Relaxed surfaces of Al2Be3Si6O18 (P6/mcc)

Miller indices refer to the conventional cell with roughly a = 9.2 Å, c = 9.2 Å. A slab's termination, or an adsorbate's site, needn't be the most stable one. Unless it was free, the lattice is the bulk crystal's, which may come from another functional.

A (10-11) slab (8 Al, 12 Be, 72 O and 24 Si atoms), relaxed in r2SCAN:
116
Lattice="9.2154 0 0 4.6077 12.1891 0 0 0 25.9862" pbc="T T F"
O 3.948 1.33 7.051
O 6.405 3.289 7.438
O 8.32 8.325 7.477
O 9.866 10.509 7.5
O 13.01 10.701 7.821
Al 9.456 12.156 7.752
Si 3.26 2.427 7.927
O 6.399 0.629 8.178
O 3.823 6.478 8.193
Si 9.654 9.057 8.167
O 1.742 2.24 8.271
O 10.995 8.195 8.305
Be 12.007 11.571 8.427
Si 6.862 2.259 8.477
O 3.904 3.687 8.602
Be 4.471 5.201 8.604
O 8.448 1.955 8.787
Si 7.451 8.61 8.847
O 6.412 9.872 8.772
Be 6.843 11.326 8.997
Si 3.007 7.496 9.113
O 8.272 12.004 9.141
Si 0.66 1.524 9.296
Al 4.542 10.324 9.338
O 5.588 12.127 9.27
O 6.678 7.34 9.438
O 8.818 9.143 9.63
O 3.912 8.647 9.874
O 6.228 2.569 9.999
O 5.281 5.143 9.971
O 12.207 11.308 10.021
O 11.616 6.646 10.373
Al 4.684 3.454 10.537
Si 6.172 6.353 10.607
Si 3.906 0.283 10.72
O 3.619 1.881 10.773
O 0.946 2.037 10.809
O 3.01 4.132 11.17
O 5.261 10.133 11.182
O 9.973 12.105 11.189
O 7.453 5.72 11.319
Be 4.559 8.658 11.401
Si 11.563 11.873 11.369
Be 6.921 2.563 11.473
Be 2.283 2.679 11.464
Si 2.311 5.569 11.541
O 7.389 11.672 11.502
O 5.263 7.185 11.661
O 7.602 1.114 11.771
O 9.976 5.268 11.798
O 5.567 3.266 12.15
O 8.231 3.341 12.118
Si 8.488 4.931 12.248
Si 6.116 11.017 12.243
Al 9.225 1.755 12.489
O 11.738 10.826 12.561
O 2.944 6.123 12.94
O 0.673 0.026 12.954
O 1.67 2.563 12.989
O 3.941 8.659 12.975
Al 4.605 6.93 13.44
O 6.699 10.048 13.367
Si 5.341 3.754 13.68
Si 12.321 9.857 13.685
O 5.599 5.344 13.81
O 8.263 5.419 13.779
O 3.853 3.417 14.131
O 6.228 7.571 14.158
O 8.567 1.5 14.267
Si 2.303 3.116 14.387
O 11.048 9.202 14.427
Be 0.055 0.027 14.527
Be 2.331 6.006 14.465
Be 6.908 6.122 14.455
O 6.376 2.964 14.609
Si 6.874 9.001 14.56
O 8.464 8.769 14.74
O 13.177 10.741 14.747
O 10.82 4.553 14.758
O 3.668 6.649 15.119
O 10.211 6.804 15.156
Si 9.924 8.402 15.209
Si 7.658 2.332 15.322
Al 9.145 5.23 15.391
O 2.213 2.039 15.555
O 7.601 6.116 15.93
O 6.23 9.567 15.908
O 8.549 3.543 15.958
O 0.702 0.038 16.055
O 9.619 11.731 16.297
O 7.151 1.345 16.491
Si 3.954 7.16 16.632
Al 4.681 10.55 16.59
O 3.635 8.746 16.659
Si 1.606 1.189 16.816
O 10.166 8.87 16.788
Be 11.595 9.547 16.932
Si 6.379 0.074 17.08
O 5.382 6.729 17.141
O 12.025 11.002 17.156
Be 9.358 3.484 17.325
O 9.926 4.998 17.327
Si 6.968 6.426 17.452
Be 6.43 9.303 17.502
O 2.835 0.49 17.623
O 10.006 2.207 17.737
O 2.873 6.443 17.657
O 7.43 8.056 17.751
Si 8.783 11.817 17.76
Si 10.569 6.257 18.002
O 5.428 10.174 18.108
Al 8.981 8.718 18.176
O 8.571 10.365 18.427
O 5.509 0.36 18.45
O 7.425 5.395 18.491
O 9.882 7.354 18.877

A (11-20) slab (12 Al, 18 Be, 108 O and 36 Si atoms), relaxed in r2SCAN with the first 64 atoms held:
174
Lattice="9.213 0 0 0 15.9616 0 0 0 27.7431" pbc="T T F"
Be 2.303 0 11.568
Be 6.91 0 11.568
Al 2.303 2.66 11.568
Al 6.91 2.66 11.568
Al 2.303 13.301 11.568
Al 6.91 13.301 11.568
O 1.34 1.159 12.246
O 7.873 1.159 12.246
O 3.267 14.802 12.246
O 5.946 14.802 12.246
Si 0 4.883 12.289
O 4.607 5.502 12.318
O 0 10.459 12.318
Si 4.607 11.078 12.289
O 1.34 3.998 12.528
O 7.873 3.998 12.528
O 3.267 11.963 12.528
O 5.946 11.963 12.528
Si 0 0.924 13.132
Si 4.607 15.038 13.132
O 3.267 2.823 13.207
O 5.946 2.823 13.207
O 1.34 13.138 13.207
O 7.873 13.138 13.207
O 0 6.091 13.339
O 4.607 9.87 13.339
O 4.607 0.589 13.653
O 0 15.372 13.653
Si 4.607 2.174 13.854
Be 2.303 3.99 13.872
Be 6.91 3.99 13.872
Si 4.607 5.807 13.889
Si 0 10.154 13.889
Be 2.303 11.971 13.872
Be 6.91 11.971 13.872
Si 0 13.788 13.854
O 4.607 7.392 14.09
O 0 8.57 14.09
O 0 1.889 14.404
O 4.607 14.072 14.404
O 3.267 5.158 14.536
O 5.946 5.158 14.536
O 1.34 10.804 14.536
O 7.873 10.804 14.536
Si 0 7.057 14.611
Si 4.607 8.905 14.611
O 1.34 3.983 15.215
O 7.873 3.983 15.215
O 3.267 11.979 15.215
O 5.946 11.979 15.215
O 4.607 2.479 15.425
O 0 13.483 15.425
Si 0 3.097 15.454
O 1.34 6.821 15.497
O 7.873 6.821 15.497
O 3.267 9.14 15.497
O 5.946 9.14 15.497
Si 4.607 12.864 15.454
Al 2.303 5.321 16.175
Al 6.91 5.321 16.175
Be 2.303 7.981 16.175
Be 6.91 7.981 16.175
Al 2.303 10.641 16.175
Al 6.91 10.641 16.175
O 3.352 6.888 7.315
O 1.254 9.074 7.315
O 6.306 3.804 7.565
O 7.514 12.158 7.565
O 8.883 2.892 7.823
Be 7.805 4.012 7.827
Be 6.015 11.949 7.827
O 4.937 13.07 7.823
Al 2.92 5.383 7.882
Be 6.91 7.981 7.94
Al 1.687 10.578 7.882
O 5.788 7.158 8.14
O 8.032 8.803 8.14
O 3.67 3.881 8.155
O 0.936 12.081 8.155
O 8.187 5.477 8.254
O 5.633 10.485 8.254
Si 5.215 3.392 8.59
Si 4.291 7.341 8.559
Si 0.316 8.62 8.559
Si 8.604 12.569 8.59
O 1.5 4.904 8.675
O 3.107 11.058 8.675
O 4.877 1.842 8.767
O 8.943 14.12 8.767
Si 0.175 5.726 9.229
O 0.756 7.241 9.191
O 3.85 8.72 9.191
Si 4.432 10.235 9.229
Si 9.054 2.24 9.266
Be 2.279 3.672 9.339
Be 2.328 12.29 9.339
Si 4.766 13.722 9.266
O 9.079 0.62 9.37
O 4.741 15.341 9.37
O 3.946 6.165 9.7
O 0.661 9.796 9.7
O 1.32 2.642 9.926
O 3.286 13.32 9.926
Si 4.666 0.837 9.999
Si 9.153 15.124 9.999
O 7.875 2.864 10.144
O 5.944 13.097 10.144
O 5.525 4.066 10.165
O 8.295 11.895 10.165
O 3.087 4.019 10.695
O 1.52 11.942 10.695
O 3.295 1.13 10.847
Si 4.345 5.007 10.805
O 9.2 5.446 10.792
O 4.619 10.515 10.792
Si 0.262 10.955 10.805
O 1.311 14.831 10.847
O 5.919 1.154 10.984
O 7.901 14.807 10.984
O 3.294 6.827 16.759
O 1.312 9.135 16.759
Si 4.868 2.974 16.939
O 5.918 6.85 16.896
O 7.902 9.111 16.896
Si 8.951 12.988 16.939
O 0.013 2.534 16.951
O 6.126 3.962 17.048
O 7.693 12 17.048
O 4.594 13.427 16.951
O 3.688 3.914 17.578
O 1.338 5.117 17.599
O 3.269 10.845 17.599
O 0.918 12.047 17.578
Si 4.547 7.144 17.744
Si 0.06 8.818 17.744
O 7.893 5.339 17.817
O 5.927 10.623 17.817
O 5.268 1.815 18.044
O 8.552 14.146 18.044
Be 6.934 4.309 18.404
O 0.134 7.361 18.374
O 4.472 8.601 18.374
Be 6.885 11.653 18.404
Si 9.038 2.255 18.514
Si 0.159 5.741 18.477
Si 4.447 10.221 18.477
Si 4.782 13.707 18.514
O 8.457 0.74 18.552
O 5.363 15.222 18.552
O 4.336 6.139 18.976
O 0.27 9.823 18.976
O 7.713 3.077 19.068
O 6.106 12.885 19.068
Si 4.922 0.64 19.184
Si 3.998 4.588 19.153
Si 0.609 11.373 19.153
Si 8.897 15.322 19.184
O 1.026 2.504 19.489
O 3.58 13.458 19.489
O 3.425 0.823 19.603
O 5.543 4.1 19.588
O 8.277 11.862 19.588
O 1.181 15.139 19.603
Be 2.303 0 19.803
Al 6.293 2.598 19.861
Be 1.408 3.969 19.917
O 0.33 5.089 19.92
O 4.276 10.873 19.92
Be 3.198 11.993 19.917
Al 7.526 13.364 19.861
O 2.907 4.177 20.178
O 1.699 11.785 20.178
O 5.861 1.093 20.429
O 7.959 14.869 20.429

A (11-20) slab (20 Al, 30 Be, 180 O and 60 Si atoms), relaxed in r2SCAN with the first 64 atoms held:
290
Lattice="9.213 0 0 0 15.9616 0 0 0 36.9585" pbc="T T F"
Al 2.303 5.321 16.175
Al 6.91 5.321 16.175
Be 2.303 7.981 16.175
Be 6.91 7.981 16.175
Al 2.303 10.641 16.175
Al 6.91 10.641 16.175
O 0 2.479 16.926
Si 4.607 3.097 16.897
O 3.267 6.821 16.854
O 5.946 6.821 16.854
O 1.34 9.14 16.854
O 7.873 9.14 16.854
Si 0 12.864 16.897
O 4.607 13.483 16.926
O 3.267 3.983 17.136
O 5.946 3.983 17.136
O 1.34 11.979 17.136
O 7.873 11.979 17.136
Si 4.607 7.057 17.74
Si 0 8.905 17.74
O 1.34 5.158 17.814
O 7.873 5.158 17.814
O 3.267 10.804 17.814
O 5.946 10.804 17.814
O 4.607 1.889 17.947
O 0 14.072 17.947
O 0 7.392 18.261
O 4.607 8.57 18.261
Si 0 2.174 18.497
Be 2.303 3.99 18.479
Be 6.91 3.99 18.479
Si 0 5.807 18.461
Si 4.607 10.154 18.461
Be 2.303 11.971 18.479
Be 6.91 11.971 18.479
Si 4.607 13.788 18.497
O 0 0.589 18.697
O 4.607 15.372 18.697
O 4.607 6.091 19.012
O 0 9.87 19.012
O 1.34 2.823 19.144
O 7.873 2.823 19.144
O 3.267 13.138 19.144
O 5.946 13.138 19.144
Si 4.607 0.924 19.219
Si 0 15.038 19.219
O 3.267 3.998 19.823
O 5.946 3.998 19.823
O 1.34 11.963 19.823
O 7.873 11.963 19.823
O 0 5.502 20.032
O 4.607 10.459 20.032
O 3.267 1.159 20.105
O 5.946 1.159 20.105
Si 4.607 4.883 20.062
Si 0 11.078 20.062
O 1.34 14.802 20.105
O 7.873 14.802 20.105
Be 2.303 0 20.783
Be 6.91 0 20.783
Al 2.303 2.66 20.783
Al 6.91 2.66 20.783
Al 2.303 13.301 20.783
Al 6.91 13.301 20.783
O 3.329 6.868 7.273
O 1.277 9.094 7.273
O 6.249 3.818 7.48
O 7.57 12.144 7.48
Be 7.736 4.032 7.794
Be 6.084 11.93 7.794
O 8.756 2.876 7.919
O 5.064 13.085 7.919
Al 2.903 5.395 7.967
Be 6.91 7.981 8.013
Al 1.703 10.567 7.967
O 3.606 3.833 8.134
O 1.001 12.129 8.134
O 8.149 5.487 8.227
O 5.76 7.187 8.2
O 8.06 8.775 8.2
O 5.67 10.474 8.227
Si 5.18 3.42 8.54
Si 4.238 7.369 8.515
Si 0.369 8.592 8.515
Si 8.64 12.542 8.54
O 1.45 4.841 8.672
O 3.157 11.12 8.672
O 4.966 1.865 8.839
O 8.853 14.097 8.839
Si 0.147 5.702 9.203
O 0.785 7.204 9.156
O 3.822 8.758 9.156
Si 4.459 10.26 9.203
Si 8.998 2.205 9.334
Be 2.25 3.61 9.339
Be 2.357 12.351 9.339
Si 4.822 13.757 9.334
O 9.01 0.585 9.408
O 4.809 15.376 9.408
O 3.791 6.153 9.612
O 0.815 9.809 9.612
O 1.297 2.572 9.931
O 3.31 13.389 9.931
O 5.483 4.179 10.023
O 8.337 11.783 10.023
Si 4.722 0.861 10.059
Si 9.098 15.101 10.059
O 7.918 2.788 10.351
O 5.901 13.173 10.351
O 3.037 3.976 10.721
Si 4.28 4.999 10.723
Si 0.326 10.963 10.723
O 1.569 11.986 10.721
O 3.305 1.132 10.849
O 9.135 5.42 10.766
O 4.685 10.541 10.766
O 1.301 14.829 10.849
O 5.938 1.108 11.122
O 7.882 14.853 11.122
Be 2.303 0 11.491
Al 2.199 2.576 11.601
Al 2.407 13.385 11.601
Be 6.91 0 11.8
Al 6.988 2.528 11.768
Al 6.831 13.434 11.768
O 4.625 5.575 12.177
O 9.195 10.386 12.177
O 1.332 1.092 12.257
Si 9.112 4.856 12.259
Si 4.707 11.106 12.259
O 3.275 14.869 12.257
O 7.845 1.106 12.545
O 5.975 14.855 12.545
O 1.182 3.905 12.555
O 7.719 4.081 12.569
O 6.101 11.88 12.569
O 3.425 12.057 12.555
Si 0.067 0.879 13.243
O 3.174 2.824 13.22
O 5.849 2.856 13.204
O 1.433 13.138 13.22
O 7.97 13.105 13.204
Si 4.54 15.082 13.243
O 0 6.087 13.294
O 4.607 9.875 13.294
O 4.489 0.616 13.781
Be 2.216 4.006 13.846
Si 4.577 5.828 13.799
Si 0.029 10.133 13.799
Be 2.39 11.956 13.846
O 0.118 15.346 13.781
Si 4.518 2.202 13.864
Be 6.828 4.025 13.893
Be 6.992 11.936 13.893
Si 0.088 13.76 13.864
O 4.595 7.409 14.023
O 0.012 8.553 14.023
O 3.229 5.183 14.436
O 1.378 10.778 14.436
O 0.142 1.893 14.466
O 5.894 5.187 14.512
O 7.926 10.775 14.512
O 4.465 14.069 14.466
Si 0.003 7.046 14.575
Si 4.603 8.916 14.575
O 1.312 4.044 15.232
O 7.839 3.962 15.214
O 3.295 11.917 15.232
O 5.981 11.999 15.214
O 4.58 2.534 15.421
O 0.026 13.427 15.421
Si 9.211 3.122 15.468
O 1.336 6.83 15.485
O 7.874 6.818 15.475
O 3.271 9.132 15.485
O 5.945 9.143 15.475
Si 4.609 12.839 15.468
O 1.339 1.163 21.484
O 7.878 1.151 21.474
Si 0.002 4.859 21.49
O 4.633 5.447 21.538
O 9.187 10.515 21.538
Si 4.604 11.103 21.49
O 3.268 14.799 21.484
O 5.942 14.811 21.474
O 7.901 3.937 21.727
O 1.374 4.018 21.745
O 3.232 11.943 21.745
O 5.918 12.025 21.727
Si 9.21 0.935 22.383
O 3.32 2.794 22.447
O 1.287 13.167 22.447
Si 4.61 15.026 22.383
O 5.984 2.797 22.522
O 9.072 6.088 22.492
O 4.748 9.874 22.492
O 7.835 13.164 22.522
O 4.618 0.572 22.935
O 9.201 15.39 22.935
Be 2.385 3.956 23.066
Be 6.997 3.975 23.113
Si 4.695 5.779 23.094
Si 9.125 10.182 23.094
Be 2.221 12.006 23.066
Be 6.823 11.987 23.113
Si 4.636 2.152 23.16
O 4.724 7.365 23.178
O 9.095 8.597 23.178
Si 9.184 13.809 23.16
O 0 1.894 23.664
O 6.039 5.157 23.738
Si 9.146 7.102 23.715
Si 4.673 8.86 23.715
O 7.781 10.805 23.738
O 4.606 14.068 23.664
O 3.364 5.125 23.754
O 1.243 10.837 23.754
O 1.494 3.9 24.389
O 8.032 4.076 24.404
O 1.368 6.874 24.413
O 3.238 9.087 24.413
O 5.788 11.886 24.404
O 3.112 12.062 24.389
Si 0.101 3.125 24.699
O 7.881 6.889 24.701
O 5.938 9.073 24.701
Si 4.506 12.837 24.699
O 4.588 2.406 24.781
O 0.018 13.556 24.781
Al 2.225 5.453 25.191
Be 2.303 7.981 25.158
Al 2.382 10.509 25.191
Al 7.014 5.404 25.358
Al 6.806 10.557 25.358
Be 6.91 7.981 25.467
O 3.275 6.872 25.837
O 1.331 9.089 25.837
O 5.908 6.849 26.11
O 7.912 9.113 26.11
O 0.078 2.561 26.193
Si 4.933 2.982 26.236
O 6.176 4.005 26.237
O 7.644 11.956 26.237
Si 8.887 12.98 26.236
O 4.528 13.401 26.193
O 1.295 5.192 26.607
O 3.312 10.769 26.607
O 3.73 3.802 26.935
Si 4.491 7.12 26.9
Si 0.115 8.841 26.9
O 0.876 12.159 26.935
O 7.916 5.409 27.027
O 5.903 10.553 27.027
O 5.422 1.828 27.346
O 8.398 14.133 27.346
Be 6.963 4.37 27.62
Si 0.215 5.776 27.624
O 0.203 7.395 27.551
O 4.404 8.566 27.551
Si 4.391 10.186 27.624
Be 6.856 11.591 27.62
O 8.428 0.777 27.802
Si 9.066 2.279 27.756
Si 4.754 13.682 27.756
O 5.391 15.185 27.802
O 4.247 6.116 28.119
O 0.36 9.846 28.119
O 7.763 3.14 28.286
O 6.056 12.822 28.286
Si 4.975 0.612 28.444
Si 4.033 4.561 28.419
Si 0.573 11.4 28.419
Si 8.845 15.35 28.444
O 1.064 2.493 28.732
O 3.543 13.468 28.732
O 3.453 0.794 28.758
O 5.607 4.148 28.825
O 8.212 11.813 28.825
O 1.153 15.168 28.758
Be 2.303 0 28.946
Al 6.31 2.586 28.992
O 0.457 5.105 29.04
O 4.149 10.857 29.04
Al 7.51 13.375 28.992
Be 1.477 3.949 29.165
Be 3.129 12.012 29.165
O 2.964 4.163 29.478
O 1.643 11.799 29.478
O 5.884 1.113 29.686
O 7.936 14.849 29.686

A (10-12) slab (12 Al, 18 Be, 108 O and 36 Si atoms), relaxed in r2SCAN:
174
Lattice="9.2154 0 0 0 18.4296 0 0 0 25.8889" pbc="T T F"
O 3.526 7.139 6.699
O 1.082 16.354 6.699
Be 3.055 5.819 6.942
Be 1.553 15.034 6.942
O 2.722 1.953 7.276
O 1.886 11.168 7.276
O 2.46 4.597 7.368
O 2.148 13.812 7.368
O 9.164 0.542 7.831
Be 3.234 0.697 7.798
O 7.201 2.206 7.787
O 4.659 9.757 7.831
Be 1.373 9.912 7.798
O 6.623 11.421 7.787
Al 3.948 8.205 7.944
Al 0.66 17.42 7.944
O 0.468 3.117 8.139
Si 2.102 3.213 8.061
O 4.139 12.331 8.139
Si 2.505 12.428 8.061
O 4.878 0.686 8.177
O 8.946 9.901 8.177
Si 8.685 1.904 8.466
Si 5.78 2.144 8.47
O 2.191 8.779 8.548
Si 5.138 11.119 8.466
Si 8.044 11.359 8.47
O 2.417 17.994 8.548
O 4.996 3.471 8.648
O 8.827 12.686 8.648
O 4.875 7.412 9.182
O 8.948 16.627 9.182
O 2.628 3.144 9.636
O 7.313 8.177 9.594
O 1.98 12.358 9.636
O 6.51 17.391 9.594
Si 5.376 0.028 9.682
Si 8.447 9.243 9.682
O 5.965 1.509 10.07
O 8.414 1.888 10.106
O 7.858 10.724 10.07
O 5.409 11.103 10.106
Si 2.087 8.812 10.188
Si 2.521 18.027 10.188
Al 4.344 3.675 10.297
Si 5.946 7.588 10.328
Al 0.263 12.89 10.297
Si 7.877 16.803 10.328
O 0.506 8.93 10.558
O 4.102 18.144 10.558
O 1.695 0.867 10.72
O 3.983 5.28 10.674
O 2.913 10.082 10.72
O 0.625 14.495 10.674
O 2.548 7.442 10.779
O 2.06 16.657 10.779
Be 7.081 2.334 11.012
Be 2.226 2.404 10.981
Be 6.742 11.549 11.012
Be 2.381 11.619 10.981
O 6.22 3.702 11.118
O 6.552 6.31 11.106
O 7.603 12.917 11.118
O 7.271 15.525 11.106
O 5.401 8.586 11.504
O 8.422 17.801 11.504
Al 0.031 1.128 11.615
Si 3.015 6.13 11.563
Al 4.577 10.343 11.615
Si 1.592 15.345 11.563
O 3.726 2.637 11.694
O 0.882 11.852 11.694
O 0.977 2.814 11.942
O 3.631 12.029 11.942
Si 6.8 4.982 11.955
O 1.673 5.37 12.005
Si 7.023 14.197 11.955
O 2.934 14.585 12.005
O 8.38 4.748 12.183
O 5.443 13.963 12.183
O 7.663 1.805 12.428
O 6.16 11.02 12.428
Si 0.651 4.28 12.574
Si 3.957 13.494 12.574
O 3.878 6.673 12.822
O 0.73 15.888 12.822
Be 4.698 8.06 12.944
Be 9.125 17.275 12.944
O 0.73 0.232 13.067
O 3.878 9.447 13.067
Si 3.957 2.625 13.315
Si 0.651 11.84 13.315
O 6.16 5.099 13.461
O 7.663 14.314 13.461
O 5.443 2.157 13.706
O 8.38 11.372 13.706
O 2.934 1.534 13.884
Si 7.023 1.922 13.934
O 3.631 4.09 13.947
O 1.673 10.749 13.884
Si 6.8 11.137 13.934
O 0.977 13.305 13.947
O 0.882 4.268 14.195
O 3.726 13.483 14.195
Si 1.592 0.775 14.326
Al 4.577 5.777 14.274
Si 3.015 9.99 14.326
Al 0.031 14.991 14.274
O 5.401 7.534 14.385
O 8.422 16.749 14.385
O 7.271 0.595 14.783
O 7.603 3.203 14.771
O 6.552 9.81 14.783
O 6.22 12.417 14.771
Be 2.381 4.501 14.908
Be 6.742 4.571 14.877
Be 2.226 13.715 14.908
Be 7.081 13.786 14.877
O 2.548 8.678 15.11
O 2.06 17.893 15.11
O 0.625 1.625 15.215
O 2.913 6.038 15.169
O 3.983 10.84 15.215
O 1.695 15.252 15.169
O 0.506 7.19 15.331
O 4.102 16.405 15.331
Al 0.263 3.23 15.592
Si 5.946 8.532 15.561
Al 4.344 12.445 15.592
Si 7.877 17.746 15.561
Si 2.087 7.308 15.701
Si 2.521 16.523 15.701
O 5.409 5.017 15.783
O 7.858 5.396 15.819
O 8.414 14.232 15.783
O 5.965 14.611 15.819
Si 8.447 6.877 16.207
Si 5.376 16.092 16.207
O 1.98 3.761 16.253
O 7.313 7.943 16.294
O 2.628 12.976 16.253
O 6.51 17.158 16.294
O 4.875 8.708 16.707
O 8.948 17.923 16.707
O 8.827 3.434 17.241
O 4.996 12.648 17.241
O 2.191 7.341 17.341
O 2.417 16.555 17.341
Si 8.044 4.761 17.419
Si 5.138 5.001 17.423
Si 5.78 13.976 17.419
Si 8.685 14.216 17.423
O 8.946 6.219 17.712
O 4.878 15.434 17.712
Si 2.505 3.692 17.828
O 4.139 3.788 17.75
Si 2.102 12.907 17.828
O 0.468 13.003 17.75
Al 3.948 7.914 17.945
Al 0.66 17.129 17.945
O 6.623 4.699 18.102
Be 1.373 6.208 18.09
O 4.659 6.363 18.057
O 7.201 13.914 18.102
Be 3.234 15.423 18.09
O 9.164 15.577 18.057
O 2.148 2.308 18.521
O 2.46 11.523 18.521
O 1.886 4.952 18.613
O 2.722 14.167 18.613
Be 1.553 1.086 18.947
Be 3.055 10.301 18.947
O 3.526 8.981 19.19
O 1.082 18.196 19.19

A (10-10) slab (16 Al, 24 Be, 144 O and 48 Si atoms), relaxed in r2SCAN with the first 92 atoms held:
232
Lattice="9.2154 0 0 0 18.4261 0 0 0 29.8816" pbc="T T F"
Si 3.886 0 11.843
Si 5.329 4.607 11.843
Si 3.886 9.213 11.843
Si 5.329 13.82 11.843
O 7.576 1.34 12.118
O 1.639 3.267 12.118
O 1.639 5.946 12.118
O 7.576 7.873 12.118
O 7.576 10.553 12.118
O 1.639 12.48 12.118
O 1.639 15.159 12.118
O 7.576 17.086 12.118
Al 0 2.303 12.281
Al 0 6.91 12.281
Al 0 11.516 12.281
Al 0 16.123 12.281
O 5.358 0 12.462
O 3.857 4.607 12.462
O 5.358 9.213 12.462
O 3.857 13.82 12.462
Si 6.929 0 12.767
Si 2.286 4.607 12.767
Si 6.929 9.213 12.767
Si 2.286 13.82 12.767
O 2.836 0 13.051
O 6.379 4.607 13.051
O 2.836 9.213 13.051
O 6.379 13.82 13.051
O 0.678 1.34 13.781
O 8.537 3.267 13.781
O 8.537 5.946 13.781
O 0.678 7.873 13.781
O 0.678 10.553 13.781
O 8.537 12.48 13.781
O 8.537 15.159 13.781
O 0.678 17.086 13.781
Si 1.564 0 14.017
Si 7.651 4.607 14.017
Si 1.564 9.213 14.017
Si 7.651 13.82 14.017
O 7.13 0 14.352
O 2.086 4.607 14.352
O 7.13 9.213 14.352
O 2.086 13.82 14.352
Be 0 2.303 14.941
Be 0 6.91 14.941
Be 0 11.516 14.941
Be 0 16.123 14.941
O 2.086 0 15.53
O 7.13 4.607 15.53
O 2.086 9.213 15.53
O 7.13 13.82 15.53
Si 7.651 0 15.865
Si 1.564 4.607 15.865
Si 7.651 9.213 15.865
Si 1.564 13.82 15.865
O 8.537 1.34 16.1
O 0.678 3.267 16.1
O 0.678 5.946 16.1
O 8.537 7.873 16.1
O 8.537 10.553 16.1
O 0.678 12.48 16.1
O 0.678 15.159 16.1
O 8.537 17.086 16.1
O 6.379 0 16.83
O 2.836 4.607 16.83
O 6.379 9.213 16.83
O 2.836 13.82 16.83
Si 2.286 0 17.114
Si 6.929 4.607 17.114
Si 2.286 9.213 17.114
Si 6.929 13.82 17.114
O 3.857 0 17.419
O 5.358 4.607 17.419
O 3.857 9.213 17.419
O 5.358 13.82 17.419
Al 0 2.303 17.601
Al 0 6.91 17.601
Al 0 11.516 17.601
Al 0 16.123 17.601
O 1.639 1.34 17.764
O 7.576 3.267 17.764
O 7.576 5.946 17.764
O 1.639 7.873 17.764
O 1.639 10.553 17.764
O 7.576 12.48 17.764
O 7.576 15.159 17.764
O 1.639 17.086 17.764
Si 5.329 0 18.038
Si 3.886 4.607 18.038
Si 5.329 9.213 18.038
Si 3.886 13.82 18.038
O 5.907 12.392 7.124
O 5.907 15.247 7.124
O 2.569 4.607 7.399
Be 5.699 10.921 7.364
Be 5.699 16.718 7.364
O 6.483 9.641 7.497
O 6.483 17.998 7.497
Si 5.883 13.82 7.836
O 3.986 1.155 8.24
O 5.419 3.244 8.207
O 5.419 5.969 8.207
O 3.986 8.058 8.24
O 4.112 10.745 8.188
O 4.112 16.895 8.188
Si 6.111 4.607 8.342
Si 3.279 9.39 8.418
Si 3.279 18.249 8.418
O 4.307 13.82 8.604
O 7.647 4.607 8.736
O 1.756 9.51 8.789
O 7.253 13.82 8.834
O 1.756 18.129 8.789
Si 2.409 4.607 8.915
Si 6.849 9.284 9.007
Si 6.849 18.355 9.007
O 0.892 13.82 9.144
Si 2.599 13.82 9.236
O 8.448 9.312 9.312
O 8.448 18.327 9.312
Al 4.614 2.324 9.517
Al 4.614 6.889 9.517
O 0.89 4.607 9.573
O 6.286 1.268 9.744
O 6.286 7.945 9.744
O 3.035 3.274 9.764
O 3.035 5.939 9.764
O 6.222 10.632 9.8
Al 4.574 11.547 9.819
Si 8.543 13.82 9.845
Al 4.574 16.092 9.819
O 6.222 17.007 9.8
O 2.874 12.379 9.871
O 2.874 15.26 9.871
Si 8.616 4.607 10.048
Si 0.662 9.231 10.007
Si 0.662 18.408 10.007
O 0.953 1.343 10.825
O 0.953 7.87 10.825
O 8.334 12.491 10.816
O 8.334 15.148 10.816
O 3.635 1.3 10.929
Be 6.926 2.29 10.9
Be 2.324 2.376 10.868
O 8.266 3.268 10.929
O 8.266 5.945 10.929
Be 2.324 6.837 10.868
Be 6.926 6.923 10.9
O 3.635 7.913 10.929
Be 6.983 11.524 10.911
Be 6.983 16.115 10.911
O 5.594 3.256 10.958
O 5.594 5.957 10.958
O 0.922 10.51 10.988
O 3.606 10.538 10.967
Be 2.211 11.464 11.004
O 5.578 12.492 10.979
O 5.578 15.148 10.979
Be 2.211 16.175 11.004
O 0.922 17.129 10.988
O 3.606 17.101 10.967
O 5.609 1.325 18.914
O 8.293 1.297 18.893
Be 7.005 2.251 18.877
O 3.637 3.279 18.902
O 3.637 5.935 18.902
Be 7.005 6.962 18.877
O 5.609 7.888 18.914
O 8.293 7.916 18.893
O 3.622 12.469 18.924
O 3.622 15.17 18.924
Be 2.232 2.311 18.971
Be 2.232 6.902 18.971
O 5.58 10.513 18.953
Be 2.289 11.503 18.982
Be 6.891 11.589 19.013
O 0.95 12.481 18.952
O 0.95 15.158 18.952
Be 6.891 16.05 19.013
Be 2.289 16.136 18.982
O 5.58 17.126 18.953
O 0.882 3.278 19.066
O 0.882 5.935 19.066
O 8.263 10.557 19.057
O 8.263 17.083 19.057
Si 0.6 13.82 19.834
Si 8.554 0.018 19.874
Si 8.554 9.195 19.874
O 6.342 3.166 20.01
Si 0.672 4.607 20.036
O 6.342 6.047 20.01
O 2.993 1.419 20.082
Al 4.641 2.334 20.063
Al 4.641 6.879 20.063
O 2.993 7.794 20.082
O 2.929 10.481 20.137
O 6.18 12.488 20.117
O 6.18 15.152 20.117
O 2.929 17.158 20.137
O 8.326 13.82 20.309
Al 4.601 11.537 20.365
Al 4.601 16.103 20.365
O 0.767 0.099 20.57
Si 6.616 4.607 20.645
O 0.767 9.114 20.57
O 8.324 4.607 20.737
Si 2.366 0.071 20.874
Si 2.366 9.142 20.874
O 1.962 4.607 21.048
Si 6.806 13.82 20.967
O 7.46 0.297 21.092
O 7.46 8.916 21.092
O 1.569 13.82 21.146
O 4.909 4.607 21.277
Si 5.936 0.177 21.464
Si 5.936 9.036 21.464
Si 3.104 13.82 21.54
O 5.23 10.369 21.642
O 5.23 17.271 21.642
O 5.103 1.532 21.694
O 5.103 7.681 21.694
O 3.797 12.457 21.674
O 3.797 15.182 21.674
Si 3.332 4.607 22.046
O 2.733 0.428 22.384
O 2.733 8.785 22.384
Be 3.516 1.708 22.518
Be 3.516 7.505 22.518
O 6.647 13.82 22.482
O 3.308 3.179 22.758
O 3.308 6.034 22.758
